Relaxed crystal structures

Ba3MgSn3 (C2/m), relaxed in r2SCAN+rVV10:
{"group": "C2/m", "cell": {"a": 12.46, "b": 5.251, "c": 16.595, "beta": 111.45}, "sites": [["Ba", "4i", 0.0281, 0, 0.3794], ["Ba", "4i", 0.0955, 0, 0.9216], ["Ba", "4i", 0.2461, 0, 0.2249], ["Mg", "4i", 0.2595, 0, 0.5937], ["Sn", "4i", 0.3711, 0, 0.459], ["Sn", "4i", 0.3893, 0, 0.924], ["Sn", "4i", 0.4512, 0, 0.7664]]}

LiCa3Sn3 (C2/m), relaxed in r2SCAN+rVV10:
{"group": "C2/m", "cell": {"a": 11.418, "b": 4.721, "c": 15.344, "beta": 109.56}, "sites": [["Li", "4i", 0.2404, 0, 0.4037], ["Ca", "4i", 0.2606, 0, 0.7731], ["Ca", "4i", 0.4029, 0, 0.0813], ["Ca", "4i", 0.4609, 0, 0.6136], ["Sn", "4i", 0.0318, 0, 0.236], ["Sn", "4i", 0.1156, 0, 0.0757], ["Sn", "4i", 0.1292, 0, 0.5523]]}

LiBa3Pb3 (C2/m), relaxed in r2SCAN+rVV10:
{"group": "C2/m", "cell": {"a": 12.469, "b": 5.241, "c": 17.028, "beta": 110.55}, "sites": [["Li", "4i", 0.2476, 0, 0.4034], ["Ba", "4i", 0.2526, 0, 0.7726], ["Ba", "4i", 0.4053, 0, 0.081], ["Ba", "4i", 0.4535, 0, 0.6135], ["Pb", "4i", 0.0455, 0, 0.2345], ["Pb", "4i", 0.1137, 0, 0.075], ["Pb", "4i", 0.1293, 0, 0.5471]]}

LiBa3Sn3 (C2/m), relaxed in r2SCAN+rVV10:
{"group": "C2/m", "cell": {"a": 12.327, "b": 5.224, "c": 16.818, "beta": 111.13}, "sites": [["Li", "4i", 0.2489, 0, 0.4021], ["Ba", "4i", 0.2488, 0, 0.7734], ["Ba", "4i", 0.4021, 0, 0.0793], ["Ba", "4i", 0.4504, 0, 0.6151], ["Sn", "4i", 0.0495, 0, 0.2303], ["Sn", "4i", 0.1082, 0, 0.0751], ["Sn", "4i", 0.1241, 0, 0.5455]]}

Sr3MgCd3 (C2/m), relaxed in r2SCAN+rVV10:
{"group": "C2/m", "cell": {"a": 12.556, "b": 4.792, "c": 16.388, "beta": 110.01}, "sites": [["Sr", "4i", 0.0225, 0, 0.3801], ["Sr", "4i", 0.1084, 0, 0.9221], ["Sr", "4i", 0.2476, 0, 0.2317], ["Mg", "4i", 0.2582, 0, 0.5882], ["Cd", "4i", 0.3768, 0, 0.4566], ["Cd", "4i", 0.3966, 0, 0.9222], ["Cd", "4i", 0.4572, 0, 0.7642]]}

Ca3MgSn3 (C2/m), relaxed in r2SCAN+rVV10:
{"group": "C2/m", "cell": {"a": 11.754, "b": 4.814, "c": 15.169, "beta": 110.56}, "sites": [["Ca", "4i", 0.0182, 0, 0.3759], ["Ca", "4i", 0.097, 0, 0.9215], ["Ca", "4i", 0.2362, 0, 0.2211], ["Mg", "4i", 0.2649, 0, 0.5906], ["Sn", "4i", 0.3731, 0, 0.4428], ["Sn", "4i", 0.3811, 0, 0.9247], ["Sn", "4i", 0.4714, 0, 0.7666]]}
